Relaxed crystal structures

SmH2 (Fm-3m), relaxed in r2SCAN:
{"group": "Fm-3m", "cell": {"a": 5.372}, "sites": [["Sm", "4a", 0, 0, 0], ["H", "8c", 0.25, 0.25, 0.25]]}

ErPdZn (P-62m), relaxed in r2SCAN:
{"group": "P-62m", "cell": {"a": 7.219, "c": 3.764}, "sites": [["Er", "3f", 0.403, 0, 0], ["Pd", "1a", 0, 0, 0], ["Pd", "2d", "1/3", "2/3", 0.5], ["Zn", "3g", 0.7467, 0, 0.5]]}

TmPdSn (P-62m), relaxed in r2SCAN:
{"group": "P-62m", "cell": {"a": 7.484, "c": 3.89}, "sites": [["Tm", "3f", 0.404, 0, 0], ["Pd", "1a", 0, 0, 0], ["Pd", "2d", "1/3", "2/3", 0.5], ["Sn", "3g", 0.7385, 0, 0.5]]}
